Relaxed structures: Fm-3m KF(100) on P-4m2 AlGaAs2(001) [zincblende (100)]

5 cells of KF(100) on 4 of AlGaAs2(001), with [031] along [010]; the film is strained by −4.2% and −4.2% in the plane and +1.6% along its normal. The learned potential PET-MAD placed the film on the substrate, for up to three pairs of terminations. DFT then relaxed up to 6 Å on each side of the interface, with the rest of the substrate held and the rest of the film rigid, and the same atoms of each slab alone.

The interface (16 Al, 32 As, 35 F, 16 Ga and 35 K atoms), relaxed in r2SCAN+rVV10:
134
Lattice="0 7.9918 0 -7.9918 0 0 0 0 53.76" pbc="T T F"
Ga 0 0 7.077
As -3.996 1.713 7.129
As -0.003 2.283 7.125
Ga -3.996 3.996 7.077
As 0 5.709 7.129
As -3.999 6.279 7.125
Al -5.995 1.995 8.62
Al -1.999 1.995 8.622
Al -5.995 5.99 8.622
Al -1.999 5.991 8.62
As -5.988 3.992 10.058
As -2.003 3.994 10.058
As -5.999 7.989 10.058
As -1.992 7.988 10.058
Ga -3.996 0 11.471
Ga 0 0 11.471
Ga -3.996 3.996 11.471
Ga 0 3.996 11.471
As -3.996 1.998 12.892
As 0 1.998 12.892
As -3.996 5.994 12.892
As 0 5.994 12.892
Al -5.994 1.998 14.307
Al -1.998 1.998 14.307
Al -5.994 5.994 14.307
Al -1.998 5.994 14.307
As -5.994 0 15.722
As -1.998 0 15.722
As -5.994 3.996 15.722
As -1.998 3.996 15.722
Ga -3.996 0 17.143
Ga 0 0 17.143
Ga -3.996 3.996 17.143
Ga 0 3.996 17.143
As -3.996 1.998 18.564
As 0 1.998 18.564
As -3.996 5.994 18.564
As 0 5.994 18.564
Al -5.994 1.998 19.979
Al -1.998 1.998 19.979
Al -5.994 5.994 19.979
Al -1.998 5.994 19.979
As -5.994 0 21.394
As -1.998 0 21.394
As -5.994 3.996 21.394
As -1.998 3.996 21.394
Ga -3.996 0.001 22.794
Ga -0.001 0.001 22.825
Ga -3.996 3.996 22.81
Ga -0.001 3.996 22.812
As -3.994 1.986 24.206
As 0.001 2.011 24.249
As -3.999 6.006 24.206
As -0.01 5.982 24.248
Al -5.969 6.027 25.65
Al -5.96 1.952 25.656
Al -2.029 1.963 25.659
Al -2.038 6.041 25.664
As -5.701 3.994 27.148
Ga -0.001 3.998 27.055
As -6.283 7.983 27.144
As -1.729 0.008 27.161
As -2.292 3.999 27.155
Ga -4.01 7.984 27.742
F -4.029 7.972 29.669
K -3.212 2.484 30.404
K -4.886 5.474 30.399
K -6.531 0.786 30.451
K -1.563 7.167 30.475
K -0.056 3.978 30.616
F -0.899 1.595 30.727
F -5.635 3.103 30.748
F -7.195 6.36 30.726
F -2.468 4.852 30.755
F -6.419 0.767 33.227
F -3.255 2.337 33.205
F -4.854 5.604 33.21
F -1.687 7.175 33.234
K -0.838 1.571 33.28
K -5.642 3.187 33.285
F -0.058 3.973 33.306
K -2.467 4.755 33.29
K -7.267 6.372 33.282
K -4.054 7.966 33.313
K -6.453 0.772 35.953
F -0.858 1.571 35.953
K -3.256 2.37 35.953
F -5.654 3.169 35.953
K -0.059 3.968 35.953
F -2.457 4.768 35.953
K -4.854 5.567 35.953
F -7.252 6.366 35.953
K -1.658 7.165 35.953
F -4.055 7.964 35.953
F -6.453 0.772 38.634
K -0.858 1.571 38.634
F -3.256 2.37 38.634
K -5.654 3.169 38.634
F -0.059 3.968 38.634
K -2.457 4.768 38.634
F -4.854 5.567 38.634
K -7.252 6.366 38.634
F -1.658 7.165 38.634
K -4.055 7.964 38.634
K -6.453 0.772 41.315
F -0.858 1.571 41.315
K -3.256 2.37 41.315
F -5.654 3.169 41.315
K -0.059 3.968 41.315
F -2.457 4.768 41.315
K -4.854 5.567 41.315
F -7.252 6.366 41.315
K -1.658 7.165 41.315
F -4.055 7.964 41.315
F -6.445 0.78 44.005
K -0.85 1.578 44.001
F -3.248 2.378 44.005
K -5.645 3.176 44.001
F -0.051 3.977 44.005
K -2.449 4.775 44.001
F -4.847 5.575 44.005
K -7.244 6.373 44.001
F -1.65 7.173 44.005
K -4.047 7.972 44.001
K -6.453 0.772 46.689
F -0.859 1.572 46.668
K -3.256 2.371 46.689
F -5.654 3.17 46.668
K -0.059 3.969 46.689
F -2.458 4.768 46.668
K -4.854 5.567 46.689
F -7.253 6.367 46.668
K -1.658 7.166 46.689
F -4.056 7.965 46.668

The strained slab of Fm-3m KF(100) alone (35 F and 35 K atoms), relaxed in r2SCAN+rVV10:
70
Lattice="0 7.9918 0 -7.9918 0 0 0 0 30.24" pbc="T T F"
K -6.456 0.774 7.061
F -0.863 1.57 7.09
K -3.258 2.369 7.058
F -5.658 3.17 7.088
K -0.064 3.968 7.081
F -2.462 4.766 7.088
K -4.859 5.568 7.058
F -7.257 6.366 7.091
K -1.663 7.162 7.063
F -4.06 7.964 7.081
F -6.457 0.772 9.756
K -0.864 1.568 9.764
F -3.261 2.369 9.755
K -5.656 3.168 9.763
F -0.064 3.968 9.761
K -2.462 4.767 9.763
F -4.859 5.567 9.755
K -7.254 6.366 9.764
F -1.664 7.163 9.757
K -4.059 7.963 9.759
K -6.456 0.768 12.446
F -0.861 1.567 12.446
K -3.259 2.366 12.446
F -5.657 3.166 12.446
K -0.062 3.965 12.446
F -2.46 4.764 12.446
K -4.857 5.563 12.446
F -7.255 6.362 12.446
K -1.661 7.162 12.446
F -4.058 7.961 12.446
F -6.456 0.768 15.127
K -0.861 1.567 15.127
F -3.259 2.366 15.127
K -5.657 3.166 15.127
F -0.062 3.965 15.127
K -2.46 4.764 15.127
F -4.857 5.563 15.127
K -7.255 6.362 15.127
F -1.661 7.162 15.127
K -4.058 7.961 15.127
K -6.456 0.768 17.808
F -0.861 1.567 17.808
K -3.259 2.366 17.808
F -5.657 3.166 17.808
K -0.062 3.965 17.808
F -2.46 4.764 17.808
K -4.857 5.563 17.808
F -7.255 6.362 17.808
K -1.661 7.162 17.808
F -4.058 7.961 17.808
F -6.448 0.776 20.499
K -0.853 1.575 20.494
F -3.251 2.375 20.499
K -5.648 3.173 20.494
F -0.054 3.973 20.499
K -2.451 4.771 20.494
F -4.85 5.571 20.499
K -7.247 6.37 20.494
F -1.653 7.17 20.499
K -4.05 7.968 20.494
K -6.456 0.769 23.182
F -0.862 1.568 23.161
K -3.259 2.367 23.182
F -5.657 3.166 23.161
K -0.062 3.965 23.182
F -2.461 4.765 23.161
K -4.857 5.564 23.182
F -7.256 6.363 23.161
K -1.661 7.162 23.182
F -4.059 7.962 23.161
